Relaxed point defects in Cd8TeS15 (R3)

Each is one defect in a periodic cell, named by the atoms that it adds and removes. Nearby atoms may have rearranged, and its site needn't be the most stable one. Unless it was free, the lattice is the bulk crystal's, which may come from another functional.

Te in place of one S atom (Cd32S59Te5, charge -4), loosely relaxed in r2SCAN+rVV10:
96
Lattice="0 10.4287 7.3332 9.0315 -5.2143 7.3332 9.0315 5.2143 -7.3332" pbc="T T T"
Te 9.14 5.264 -6.159
S 9.884 3.097 -3.298
S 6.816 5.573 -3.29
S 10.422 6.987 -3.316
S 4.515 2.595 -2.557
Cd 6.877 9.134 -1.929
Cd 11.158 9.149 -1.895
Cd 9.034 5.199 -1.808
Cd 9.023 12.92 -1.82
Cd 13.411 5.083 -1.695
S 13.502 2.554 -1.605
S 8.994 10.406 -1.602
S 7.588 3.411 -0.374
S 8.206 7.225 -0.269
S 11.161 4.876 -0.228
S 5.311 0.603 0.199
S 2.283 2.946 0.283
S 5.909 4.427 0.299
S 10.61 12.387 0.43
S 14.459 0.237 0.503
S 11.061 2.942 0.501
S 15.123 4.518 0.471
S 9.951 8.056 0.489
S 6.534 10.783 0.493
Te 8.906 -0.051 1.118
Te 4.466 7.8 1.14
Te 13.652 7.878 1.17
Cd 13.558 2.564 1.345
Cd 9.038 10.403 1.282
Cd 4.456 2.675 1.813
Cd 11.341 -1.32 1.918
Cd 6.861 6.452 1.918
Cd 2.597 -1.371 1.959
Cd 8.948 2.739 1.956
Cd 11.317 6.404 2.007
Cd 6.791 14.197 1.972
S 9.037 5.249 2.72
S 12.183 0.889 3.241
S 7.664 8.698 3.231
S 15.752 2.287 3.28
S 6.693 2.482 3.264
S 12.785 4.64 3.289
S 3.609 4.736 3.315
S 11.228 10.107 3.254
S 8.278 12.457 3.262
S 3.145 0.847 3.396
S 9.888 -2.185 4.043
Te 6.753 0.172 3.954
S 5.309 5.686 4.031
S 14.401 5.712 4.039
S 2.212 8.158 3.96
S 11.353 8.193 4.05
S 14.955 9.593 4.017
S 10.499 1.791 4.057
S 5.979 9.597 4.054
S 9.034 5.207 4.784
Cd 13.605 0.032 5.385
Cd 11.341 3.939 5.443
Cd 4.428 7.851 5.422
Cd 9.11 7.871 5.381
Cd 11.407 11.716 5.387
Cd 6.848 11.759 5.408
Cd 6.688 3.893 5.501
Cd 15.686 11.735 5.457
Cd 9.119 0 5.589
Cd 13.582 7.805 5.551
S 9.145 10.474 6.048
S 4.417 2.572 6.112
S 13.625 2.645 6.08
S 6.814 7.393 6.65
S 11.397 -0.355 6.833
S 8.205 2.187 6.887
S 3.123 6.085 6.899
S 3.64 10.001 6.872
S 7.64 -1.786 6.959
S 12.091 6.032 6.976
S 15.731 7.488 7.063
S 12.72 9.826 7.079
S 9.857 3.21 7.604
S 6.794 5.546 7.585
S 10.41 7.04 7.66
Cd 6.456 8.936 8.701
Cd 11.055 1.231 9.006
Cd 4.467 5.464 9.124
Cd 9.016 -2.351 9.167
Cd 8.972 5.289 9.16
Cd 7.102 1.252 9.25
Cd 13.442 5.357 9.299
S 9.148 0.009 9.905
S 4.666 7.798 9.897
S 13.515 7.854 10.044
S 11.208 4.913 10.648
S 7.669 3.459 10.704
S 8.148 7.353 10.675
Cd 11.205 6.488 12.829
S 8.947 5.152 13.445

S in place of one Cd atom (Cd31S61Te4, charge -2), loosely relaxed in r2SCAN+rVV10:
96
Lattice="0 10.4287 7.3332 9.0315 -5.2143 7.3332 9.0315 5.2143 -7.3332" pbc="T T T"
Te 9.018 5.226 -6.197
S 9.887 3.108 -3.293
S 6.787 5.519 -3.322
S 10.442 7.001 -3.338
S 4.564 2.58 -2.666
S 13.556 2.633 -2.564
S 8.936 10.49 -2.24
Cd 4.586 5.23 -1.9
Cd 6.779 1.32 -1.816
Cd 11.286 1.338 -1.813
Cd 9.02 5.235 -1.823
S 7.658 3.433 -0.354
S 11.304 4.913 -0.381
S 8.159 7.326 -0.316
S 2.561 2.817 0.085
S 14.409 0.514 0.331
S 5.971 4.426 0.341
S 9.87 8.304 0.339
S 5.381 0.503 0.377
S 11.355 2.973 0.359
S 15.052 4.44 0.362
S 6.75 10.777 0.426
S 10.48 12.242 0.394
Te 9.079 0.028 1.143
Te 13.478 7.824 1.15
Te 4.046 7.565 1.206
Cd 0.357 2.755 1.608
Cd 4.511 10.303 1.817
Cd 9.046 10.43 1.823
Cd 2.384 -1.315 1.88
Cd 4.525 2.745 1.937
Cd 13.683 2.66 1.896
Cd 9.083 2.793 1.866
Cd 11.088 6.429 1.886
Cd 6.633 6.62 1.857
S 8.904 5.279 2.664
S 17.397 5.088 3.115
S 3.148 0.848 3.342
S 12.189 0.848 3.253
S 6.79 2.286 3.317
S 12.645 4.711 3.334
S 3.668 4.848 3.342
S 7.635 8.655 3.316
S 11.284 10.138 3.329
S 8.209 12.548 3.323
S 15.919 2.287 3.363
S 2.316 8.121 3.924
S 9.874 -2.146 4.008
S 6.812 0.342 4.048
S 10.481 1.766 3.996
S 11.302 8.185 4.035
S 14.978 9.621 4.035
S 5.427 5.659 4.124
S 14.313 5.714 4.053
S 5.965 9.638 4.051
S 9.044 5.241 4.733
Cd 2.256 3.948 5.383
Cd 4.502 7.82 5.449
Cd 2.326 11.643 5.39
Cd 4.573 0.026 5.535
Cd 9.119 -0.029 5.539
Cd 6.784 3.911 5.505
Cd 11.285 3.891 5.51
Cd 9.035 7.82 5.497
Cd 13.559 7.813 5.527
Cd 0.14 7.856 5.481
Cd 15.676 3.882 5.609
S 4.489 2.621 6.088
S 13.518 2.586 6.145
S 9.049 10.433 6.078
S 11.442 -0.443 6.785
S 7.631 -1.812 6.894
S 8.199 2.17 6.873
S 3.111 6.035 6.977
S 12.152 6.045 6.953
S 6.767 7.522 6.972
S 15.805 7.49 6.984
S 3.72 9.907 6.996
S 12.719 9.967 6.952
S 9.885 3.124 7.619
S 6.776 5.576 7.692
S 10.475 7.036 7.663
Cd 6.923 1.517 9.081
Cd 9.084 5.199 9.058
S 9.954 0.005 9.184
Cd 4.534 5.374 9.193
Cd 11.453 9.041 9.217
Cd 6.698 9.099 9.193
Cd 15.661 9.054 9.185
S 13.586 7.711 9.932
S 4.533 7.854 10.033
S 8.201 7.3 10.6
S 7.68 3.504 10.67
S 11.284 4.89 10.651
Cd 6.792 6.519 12.787
S 9.054 5.196 13.406

S in place of one Cd atom (Cd31S61Te4, charge -4), loosely relaxed in r2SCAN+rVV10:
96
Lattice="0 10.4287 7.3332 9.0315 -5.2143 7.3332 9.0315 5.2143 -7.3332" pbc="T T T"
Te 9.006 5.218 -6.201
Cd 6.664 3.909 -5.269
S 10.496 7.086 -3.531
S 9.788 3.1 -3.218
S 6.863 5.602 -3.213
S 4.482 2.576 -2.572
S 13.566 2.67 -2.561
S 9.031 10.425 -2.583
Cd 11.27 1.406 -1.844
S 11.041 5.377 -1.314
S 7.564 3.481 -0.732
S 8.256 7.361 -0.682
S 5.899 4.318 0.18
S 14.895 4.309 0.229
S 5.35 0.42 0.306
S 14.423 0.445 0.323
S 2.28 2.951 0.262
S 9.802 8.373 0.262
S 10.402 12.204 0.319
S 11.844 4.699 0.409
S 6.734 10.773 0.362
S 11.356 2.681 0.572
Te 13.361 7.734 1.115
Te 8.989 0.093 1.161
Te 4.568 7.746 1.165
Cd 7.052 6.432 1.417
Cd 8.885 2.968 1.453
Cd 4.615 2.672 1.722
Cd 15.754 6.398 1.827
Cd 8.975 10.391 1.804
Cd 11.422 -1.262 1.941
Cd 13.655 2.527 1.919
Cd 2.166 6.331 1.925
Cd 13.427 10.476 1.927
Cd 10.741 6.528 2.013
Cd 11.287 14.175 1.977
S 8.787 5.154 2.587
S 3.117 0.967 2.954
S 6.815 2.336 3.305
S 15.805 2.3 3.311
S 3.68 4.695 3.336
S 7.606 8.585 3.332
S 8.204 12.457 3.274
S 12.135 0.794 3.41
S 12.691 4.715 3.432
S 11.218 10.11 3.356
S 5.335 5.791 3.939
S 9.82 -2.133 4.047
S 6.77 0.381 4.008
S 10.396 1.771 3.976
S 2.222 8.162 4.031
S 11.299 8.154 4.048
S 14.392 5.689 4.1
S 5.937 9.59 4.054
S 14.941 9.592 4.055
Cd 4.449 0.199 5.184
Cd 6.893 4.09 5.372
Cd 17.986 7.798 5.421
Cd 9.037 0.033 5.517
Cd 13.596 0.054 5.451
Cd 2.293 3.792 5.461
Cd 11.157 3.901 5.47
Cd 15.758 3.918 5.527
Cd 8.973 7.724 5.498
Cd 4.451 7.796 5.513
Cd 6.8 11.669 5.477
Cd 13.583 7.829 5.581
S 9.07 5.241 5.743
S 4.681 2.746 6.073
S 13.439 2.675 6.109
S 9.067 10.324 6.098
S 7.648 -1.795 6.93
S 11.291 -0.309 6.911
S 12.689 9.985 6.945
S 3.055 5.996 6.957
S 15.814 7.527 7.041
S 3.619 9.911 6.973
S 8.154 2.035 7.05
S 12.191 6.11 7.063
S 6.636 7.509 7.051
S 9.883 2.862 7.841
S 6.55 5.588 7.824
S 10.594 7.173 7.851
Cd 9.014 5.208 8.765
Cd 9.059 -2.43 9.125
Cd 13.521 5.288 9.24
Cd 6.661 9.049 9.218
S 8.934 0.021 10.02
S 4.481 7.806 10.033
S 13.558 7.795 10.028
S 7.584 3.443 10.585
S 11.194 4.877 10.594
S 8.186 7.277 10.602
Cd 6.786 6.525 12.793
Cd 11.27 6.489 12.785
S 9.019 5.168 13.399

S in place of one Cd atom (Cd31S61Te4, charge +1, atomic moments summing to 0.7 μB), loosely relaxed in r2SCAN+rVV10:
96
Lattice="0 10.4287 7.3332 9.0315 -5.2143 7.3332 9.0315 5.2143 -7.3332" pbc="T T T"
Te 9.033 5.266 -6.177
S 9.87 3.09 -3.307
S 6.789 5.566 -3.303
S 10.47 7.049 -3.308
S 4.536 2.572 -2.582
S 13.536 2.621 -2.589
S 9.022 10.42 -2.533
Cd 9.043 5.223 -1.848
Cd 11.185 9.062 -1.693
S 7.635 3.428 -0.375
S 11.28 4.906 -0.385
S 8.142 7.318 -0.348
S 5.397 0.436 0.311
S 14.376 0.484 0.33
S 2.275 2.962 0.306
S 11.292 2.951 0.317
S 5.934 4.385 0.332
S 14.964 4.41 0.336
S 10.435 12.216 0.345
S 9.82 8.269 0.423
S 6.749 10.725 0.359
Te 9.003 0.001 1.118
Te 13.569 7.815 1.113
Te 4.442 7.806 1.184
Cd 4.562 2.521 1.69
Cd 13.536 2.619 1.797
Cd 9.026 10.449 1.847
Cd 9.048 2.729 1.855
Cd 6.911 6.398 1.861
Cd 11.225 6.423 1.877
S 2.637 6.327 1.956
S 9.052 5.195 2.691
S 3.655 4.858 3.171
S 12.147 0.836 3.285
S 3.138 0.883 3.303
S 6.733 2.318 3.313
S 15.759 2.309 3.347
S 7.604 8.627 3.273
S 11.268 10.104 3.319
S 8.179 12.554 3.303
S 12.684 4.685 3.357
S 9.828 -2.144 4.01
S 6.755 0.361 4.012
S 10.456 1.793 4.021
S 5.321 5.723 3.996
S 14.372 5.684 4.04
S 11.281 8.151 4.023
S 5.909 9.598 3.978
S 14.962 9.593 4.027
S 2.258 8.294 4.147
S 9 5.213 4.758
Cd 13.572 -0.053 5.425
Cd 11.261 -3.877 5.518
Cd 4.518 0.024 5.489
Cd 8.992 -0.003 5.461
Cd 6.851 3.817 5.548
Cd 11.251 3.882 5.532
Cd 15.793 3.912 5.492
Cd 9.033 7.822 5.484
Cd 13.523 7.829 5.496
Cd 18.023 7.828 5.525
Cd 4.504 7.854 5.529
Cd 6.797 11.721 5.462
Cd 11.288 11.731 5.493
Cd 15.785 11.715 5.484
S 4.508 2.655 6.039
S 13.514 2.535 6.139
S 9.028 10.414 6.056
S 11.297 -0.405 6.747
S 7.608 -1.794 6.942
S 3.081 6.019 6.94
S 6.762 7.481 6.934
S 8.255 2.081 7.023
S 12.148 6.013 6.976
S 15.753 7.467 6.991
S 12.681 9.934 6.969
S 3.661 9.952 6.97
S 6.752 5.527 7.639
S 9.95 3.05 7.722
S 10.447 6.982 7.677
Cd 9.024 5.161 9.11
Cd 9.002 -2.39 9.199
Cd 6.938 1.186 9.237
Cd 4.497 5.328 9.189
Cd 13.53 5.445 9.23
Cd 6.673 9.007 9.201
Cd 2.356 9.081 9.194
Cd 11.358 9.059 9.201
Cd 15.708 9.094 9.17
S 4.497 7.819 10.005
S 13.555 7.884 10.02
S 9.147 0.036 10.075
S 8.167 7.268 10.625
S 7.634 3.411 10.665
S 11.273 4.963 10.69
S 9.014 5.223 13.429

S in place of one Cd atom (Cd31S61Te4, charge -1, atomic moments summing to 0.7 μB), loosely relaxed in r2SCAN+rVV10:
96
Lattice="0 10.4287 7.3332 9.0315 -5.2143 7.3332 9.0315 5.2143 -7.3332" pbc="T T T"
Te 9.021 5.204 -6.21
S 9.884 3.112 -3.299
S 6.813 5.539 -3.339
S 10.437 7.017 -3.34
S 4.56 2.602 -2.654
S 13.553 2.635 -2.564
S 8.949 10.512 -2.24
Cd 4.613 5.242 -1.911
Cd 6.785 1.317 -1.819
Cd 11.281 1.334 -1.82
Cd 9.036 5.235 -1.813
S 7.657 3.44 -0.36
S 11.308 4.916 -0.378
S 8.154 7.335 -0.327
S 2.511 2.864 0.102
S 14.407 0.509 0.329
S 11.348 2.97 0.348
S 5.968 4.429 0.333
S 9.866 8.31 0.329
S 5.379 0.52 0.375
S 15.054 4.435 0.374
S 6.751 10.77 0.416
S 10.484 12.237 0.387
Te 9.085 0.032 1.139
Te 13.446 7.841 1.145
Te 4.062 7.575 1.204
Cd 0.281 2.699 1.62
Cd 4.505 10.318 1.822
Cd 9.049 10.431 1.831
Cd 2.4 -1.321 1.883
Cd 4.545 2.738 1.936
Cd 13.65 2.655 1.876
Cd 9.089 2.789 1.861
Cd 11.083 6.427 1.891
Cd 6.658 6.612 1.855
S 8.912 5.268 2.673
S 17.44 5.122 3.123
S 12.19 0.843 3.261
S 3.139 0.865 3.333
S 6.801 2.288 3.326
S 15.896 2.301 3.349
S 12.655 4.71 3.339
S 3.691 4.848 3.344
S 7.633 8.657 3.315
S 11.285 10.137 3.327
S 8.201 12.556 3.321
S 2.318 8.115 3.94
S 9.878 -2.154 4.006
S 6.804 0.34 4.045
S 10.484 1.77 3.998
S 14.329 5.711 4.047
S 11.299 8.183 4.03
S 5.958 9.637 4.043
S 14.979 9.611 4.034
S 5.437 5.67 4.121
S 9.042 5.239 4.741
Cd 2.285 3.939 5.4
Cd 2.327 11.659 5.389
Cd 4.572 0.022 5.533
Cd 9.099 -0.029 5.505
Cd 6.789 3.915 5.507
Cd 11.272 3.889 5.517
Cd 4.508 7.829 5.463
Cd 9.038 7.823 5.497
Cd 13.551 7.811 5.522
Cd 0.142 7.886 5.497
Cd 15.668 3.888 5.603
S 4.508 2.616 6.086
S 13.513 2.581 6.146
S 9.048 10.431 6.076
S 11.433 -0.417 6.769
S 7.633 -1.812 6.901
S 8.201 2.152 6.886
S 3.119 6.036 6.972
S 12.154 6.033 6.956
S 6.769 7.516 6.974
S 15.803 7.482 6.987
S 3.712 9.937 6.991
S 12.717 9.962 6.952
S 9.901 3.058 7.66
S 6.781 5.569 7.695
S 10.472 7.019 7.666
Cd 6.884 1.52 9.065
Cd 9.086 5.183 9.058
S 9.977 -0.063 9.206
Cd 4.535 5.377 9.196
Cd 11.447 9.046 9.204
Cd 6.702 9.094 9.19
Cd 15.646 9.054 9.182
S 13.575 7.714 9.948
S 4.541 7.854 10.033
S 8.205 7.287 10.605
S 7.674 3.482 10.673
S 11.289 4.878 10.657
Cd 6.779 6.523 12.784
S 9.058 5.218 13.4

S in place of one Cd atom (Cd31S61Te4, charge -3, atomic moments summing to 0.7 μB), loosely relaxed in r2SCAN+rVV10:
96
Lattice="0 10.4287 7.3332 9.0315 -5.2143 7.3332 9.0315 5.2143 -7.3332" pbc="T T T"
Te 8.999 5.218 -6.204
Cd 6.66 3.904 -5.283
S 10.496 7.081 -3.532
S 9.775 3.128 -3.211
S 6.877 5.584 -3.22
S 4.475 2.577 -2.579
S 13.58 2.638 -2.573
S 9.031 10.441 -2.6
Cd 4.594 5.246 -1.883
Cd 11.295 9.017 -1.899
Cd 15.811 1.297 -1.822
Cd 11.26 1.429 -1.845
Cd 6.762 9.108 -1.809
S 11.029 5.345 -1.332
S 7.605 3.489 -0.612
S 8.224 7.342 -0.574
S 14.885 4.303 0.227
S 5.926 4.367 0.237
S 5.348 0.433 0.293
S 14.399 0.428 0.339
S 2.267 2.985 0.272
S 9.804 8.385 0.273
S 6.747 10.778 0.349
S 10.438 12.214 0.334
S 11.818 4.664 0.395
S 11.328 2.654 0.589
Te 13.411 7.743 1.117
Te 8.983 0.007 1.159
Te 4.508 7.783 1.151
Cd 8.873 2.843 1.598
Cd 6.983 6.509 1.586
Cd 4.592 2.7 1.705
Cd 15.759 6.357 1.814
Cd 9.001 10.414 1.813
Cd 11.389 -1.337 1.879
Cd 13.627 2.507 1.949
Cd 13.485 10.482 1.875
Cd 10.853 6.593 1.988
Cd 11.292 14.205 2.006
S 8.883 5.182 2.516
S 3.132 0.979 2.963
S 6.781 2.342 3.314
S 15.806 2.285 3.316
S 3.665 4.731 3.317
S 7.621 8.616 3.335
S 8.197 12.468 3.278
S 12.119 0.75 3.405
S 12.699 4.713 3.419
S 11.253 10.131 3.354
S 9.836 -2.138 4.04
S 6.775 0.38 3.994
S 10.411 1.769 3.994
S 5.349 5.765 3.955
S 2.217 8.149 4.026
S 14.939 9.602 4.046
S 14.403 5.677 4.096
S 11.296 8.18 4.063
S 5.939 9.603 4.052
S 9.041 5.238 5.122
Cd 4.455 0.148 5.198
Cd 9.027 0.041 5.502
Cd 11.205 3.889 5.505
Cd 6.815 4.035 5.484
Cd 4.469 7.798 5.489
Cd 8.99 7.774 5.542
Cd 18.008 7.796 5.481
Cd 6.802 11.73 5.483
Cd 13.571 7.812 5.556
S 13.48 2.644 6.092
S 4.615 2.707 6.061
S 9.06 10.371 6.09
S 7.654 -1.78 6.933
S 11.281 -0.28 6.904
S 12.679 9.952 6.946
S 8.13 2.1 7.018
S 3.081 5.999 6.95
S 12.131 6.046 7.015
S 6.697 7.488 7.013
S 15.794 7.535 7.033
S 3.627 9.897 6.973
S 9.833 3.028 7.759
S 6.704 5.557 7.768
S 10.47 7.034 7.773
Cd 9.054 -2.43 9.134
Cd 9.001 5.196 9.146
Cd 11.157 1.186 9.197
Cd 13.552 5.315 9.212
Cd 6.615 9.054 9.187
S 8.953 0.045 10
S 4.487 7.782 10.021
S 13.531 7.8 10.018
S 7.569 3.396 10.628
S 11.245 4.884 10.646
S 8.154 7.314 10.651
Cd 11.269 6.499 12.836
S 9.02 5.17 13.396

S in place of one Te atom (Cd32S61Te3, charge -2), relaxed in r2SCAN+rVV10:
96
Lattice="0 10.4287 7.3332 9.0315 -5.2143 7.3332 9.0315 5.2143 -7.3332" pbc="T T T"
S 9.027 5.234 -6.156
Cd 6.979 4.016 -5.457
Cd 11.093 4.05 -5.467
Cd 9.012 7.615 -5.448
S 9.888 3.059 -3.242
S 6.733 5.56 -3.232
S 10.474 7.041 -3.23
S 4.459 2.583 -2.599
S 13.595 2.583 -2.6
S 9.028 10.491 -2.601
Cd 9.029 5.218 -1.879
Cd 6.74 1.325 -1.84
Cd 11.339 1.297 -1.818
Cd 13.546 5.185 -1.845
Cd 6.796 9.148 -1.84
S 7.616 3.429 -0.365
S 11.283 4.888 -0.365
S 8.185 7.342 -0.363
S 5.304 0.529 0.33
S 14.422 0.488 0.332
S 2.242 2.915 0.333
S 14.949 4.339 0.328
S 6.837 10.788 0.328
S 10.427 12.255 0.331
S 11.289 2.941 0.36
S 5.931 4.403 0.363
S 9.874 8.311 0.361
Te 9.041 0.005 1.12
Te 4.509 7.814 1.123
Te 13.534 7.84 1.123
Cd 4.487 2.639 1.846
Cd 13.538 2.573 1.844
Cd 9.067 10.446 1.847
Cd 9.017 2.724 1.873
Cd 11.195 6.449 1.872
Cd 6.877 6.482 1.872
S 9.028 5.217 2.698
S 3.102 0.841 3.345
S 12.132 0.81 3.327
S 6.741 2.335 3.342
S 3.656 4.738 3.327
S 12.668 4.68 3.342
S 7.675 8.642 3.342
S 11.294 10.112 3.328
S 8.2 12.542 3.347
S 15.777 2.278 3.351
S 9.819 -2.037 3.964
S 6.751 0.375 4.023
S 10.453 1.796 4.049
S 5.354 5.693 4.045
S 14.364 5.662 4.024
S 2.363 8.164 3.959
S 11.282 8.163 4.044
S 14.913 9.522 3.963
S 5.976 9.617 4.027
S 9.026 5.222 4.772
Cd 9.002 -0.007 5.501
Cd 13.509 -0.033 5.516
Cd 2.245 3.965 5.518
Cd 13.564 7.804 5.503
Cd 4.52 7.852 5.5
Cd 6.74 3.942 5.559
Cd 11.279 3.875 5.559
Cd 9.071 7.844 5.561
S 4.49 2.592 6.062
S 13.571 2.594 6.063
S 9.034 10.467 6.061
S 8.177 2.117 6.948
S 12.142 6.033 6.948
S 6.765 7.505 6.948
S 7.644 -1.825 6.998
S 11.258 -0.341 6.976
S 3.099 6.071 6.976
S 15.822 7.544 7
S 3.616 9.942 6.999
S 12.726 9.933 6.978
S 9.817 3.134 7.723
S 6.836 5.577 7.723
S 10.442 6.947 7.723
Cd 6.86 1.116 9.136
Cd 13.672 5.399 9.139
Cd 6.553 9.142 9.139
Cd 11.101 1.253 9.179
Cd 4.561 5.412 9.183
Cd 11.43 8.998 9.184
Cd 9.029 5.215 9.623
S 9.035 -0.141 9.995
S 4.384 7.896 9.997
S 13.675 7.903 9.998
S 7.499 3.25 10.54
S 11.496 4.882 10.538
S 8.092 7.522 10.542
S 9.028 5.21 12.636
Cd 9.05 2.736 12.873
Cd 6.878 6.435 12.88
Cd 11.155 6.473 12.882

S in place of one Te atom (Cd32S61Te3, charge -4), relaxed in r2SCAN+rVV10:
96
Lattice="0 10.4287 7.3332 9.0315 -5.2143 7.3332 9.0315 5.2143 -7.3332" pbc="T T T"
Cd 6.877 4 -5.553
Cd 9.051 7.702 -5.556
Cd 11.161 3.962 -5.549
S 9.029 5.226 -5.25
S 9.929 2.836 -3.213
S 6.512 5.627 -3.212
S 10.648 7.198 -3.214
S 4.446 2.571 -2.575
S 13.611 2.578 -2.575
S 9.026 10.506 -2.578
Cd 9.029 5.225 -2.428
S 7.588 3.454 -0.604
S 11.269 4.855 -0.61
S 8.218 7.345 -0.6
S 5.341 0.469 0.344
S 14.462 0.558 0.305
S 2.28 2.847 0.306
S 11.351 2.973 0.266
S 5.919 4.332 0.27
S 14.984 4.397 0.345
S 9.816 8.351 0.268
S 6.766 10.789 0.342
S 10.352 12.25 0.306
Te 9.038 0.092 1.156
Te 4.587 7.774 1.159
Te 13.457 7.788 1.158
Cd 9.005 2.922 1.63
Cd 11.022 6.343 1.63
Cd 7.049 6.382 1.64
Cd 4.562 2.599 1.826
Cd 13.53 2.662 1.829
Cd 8.992 10.398 1.828
Cd 11.497 -1.273 1.978
Cd 2.177 6.331 1.979
Cd 13.418 10.599 1.976
S 9.028 5.215 2.552
S 3.189 0.89 3.329
S 6.807 2.319 3.343
S 15.695 2.323 3.332
S 12.647 4.75 3.344
S 7.629 8.591 3.341
S 8.198 12.445 3.33
S 12.125 0.886 3.359
S 3.729 4.705 3.361
S 11.23 10.069 3.358
S 9.822 -2.102 3.995
S 6.774 0.361 4.033
S 10.369 1.799 3.979
S 14.367 5.69 4.035
S 5.399 5.768 3.98
S 11.323 8.09 3.975
S 2.294 8.192 3.993
S 5.952 9.603 4.037
S 14.971 9.565 3.996
Cd 4.554 0.009 5.485
Cd 9.013 -0.023 5.509
Cd 11.165 3.937 5.467
Cd 15.78 3.947 5.484
Cd 6.86 4.013 5.465
Cd 9.075 7.713 5.467
Cd 13.578 7.829 5.507
Cd 4.493 7.857 5.511
Cd 6.754 11.7 5.486
Cd 13.408 0.015 5.577
Cd 2.339 4.02 5.578
Cd 11.346 11.619 5.575
S 9.033 5.227 5.764
S 4.642 2.66 6.101
S 13.44 2.687 6.101
S 9.022 10.306 6.1
S 7.624 -1.849 6.991
S 11.234 -0.389 7.014
S 8.198 2.006 7.027
S 3.068 6.11 7.011
S 12.231 6.113 7.025
S 6.656 7.543 7.024
S 15.853 7.538 6.995
S 12.782 9.941 7.014
S 3.606 9.974 6.996
S 9.929 2.822 7.824
S 6.511 5.634 7.823
S 10.653 7.199 7.819
Cd 9.034 5.219 8.643
Cd 6.881 1.222 9.22
Cd 13.566 5.361 9.22
Cd 6.636 9.072 9.219
S 9.003 -0.149 10.025
S 4.391 7.927 10.028
S 13.697 7.876 10.028
S 7.624 3.461 10.499
S 11.247 4.881 10.496
S 8.21 7.311 10.498
Cd 9.027 2.838 12.719
Cd 6.971 6.406 12.721
Cd 11.087 6.407 12.718
S 9.03 5.216 13.522

S in place of one Te atom (Cd32S61Te3, charge -6), loosely relaxed in r2SCAN+rVV10:
96
Lattice="0 10.4287 7.3332 9.0315 -5.2143 7.3332 9.0315 5.2143 -7.3332" pbc="T T T"
Cd 9.058 7.669 -5.515
Cd 6.944 3.889 -5.428
S 9.097 5.175 -5.275
S 9.96 2.786 -3.23
S 10.642 7.2 -3.219
S 6.607 5.625 -3.144
S 4.447 2.573 -2.574
S 9.05 10.523 -2.575
Cd 9.133 5.153 -2.422
Cd 13.574 4.982 -1.948
Cd 11.564 1.274 -1.768
S 13.785 2.474 -1.844
S 7.6 3.443 -0.583
S 11.259 4.843 -0.551
S 8.249 7.337 -0.615
S 5.31 0.51 0.247
S 10.292 12.167 0.193
S 2.272 2.864 0.297
S 5.916 4.323 0.26
S 9.845 8.326 0.273
S 6.769 10.747 0.338
S 11.236 2.984 0.379
S 14.507 0.339 0.542
S 15.08 4.498 0.476
Te 8.921 0.032 1.164
Te 4.584 7.764 1.153
Te 13.468 7.902 1.17
Cd 13.588 2.62 1.6
Cd 7.058 6.382 1.596
Cd 8.951 2.89 1.717
Cd 11.097 6.342 1.677
Cd 4.543 2.584 1.816
Cd 9.02 10.354 1.823
Cd 15.903 6.487 1.947
Cd 4.547 10.576 1.897
Cd 11.433 -1.245 1.991
Cd 2.153 6.335 1.975
Cd 13.394 10.851 2.02
S 9.033 5.246 2.526
S 3.191 0.895 3.336
S 12.134 0.912 3.33
S 6.789 2.331 3.348
S 15.709 2.29 3.317
S 3.73 4.706 3.329
S 12.694 4.708 3.323
S 7.637 8.575 3.324
S 11.242 10.071 3.401
S 8.215 12.386 3.358
S 9.775 -2.08 3.98
S 6.79 0.357 4.001
S 10.388 1.799 4.017
S 5.398 5.759 3.965
S 11.335 8.083 3.997
S 2.278 8.204 3.98
S 5.969 9.592 4.025
S 14.949 9.574 3.975
S 14.364 5.689 4.076
Cd 8.992 0.007 5.534
Cd 13.419 -0.008 5.523
Cd 15.822 3.929 5.452
Cd 6.828 4.001 5.495
Cd 11.183 3.96 5.45
Cd 9.095 7.728 5.475
Cd 4.486 7.844 5.509
Cd 13.596 7.843 5.531
Cd 6.806 11.676 5.5
Cd 2.392 3.964 5.568
S 9.029 5.219 5.734
S 4.657 2.546 6.107
S 13.456 2.672 6.093
S 9.122 10.332 6.109
S 3.612 10.08 6.754
S 3.037 6.076 6.928
S 6.689 7.531 6.934
S 11.252 -0.374 6.999
S 8.198 2.046 7.035
S 12.228 6.098 7.03
S 15.872 7.503 7.014
S 7.704 -1.752 7.108
S 12.807 9.862 7.117
S 9.937 2.854 7.82
S 6.48 5.647 7.783
S 10.649 7.177 7.831
Cd 8.997 5.24 8.614
Cd 2.14 9.167 8.822
Cd 6.426 8.999 9.185
S 4.181 8.087 9.716
S 9.011 -0.151 10.031
S 13.664 7.871 10.033
S 7.616 3.485 10.495
S 11.233 4.88 10.455
S 8.168 7.324 10.479
Cd 8.996 2.847 12.698
Cd 11.032 6.456 12.654
Cd 6.921 6.457 12.765
S 8.984 5.244 13.476
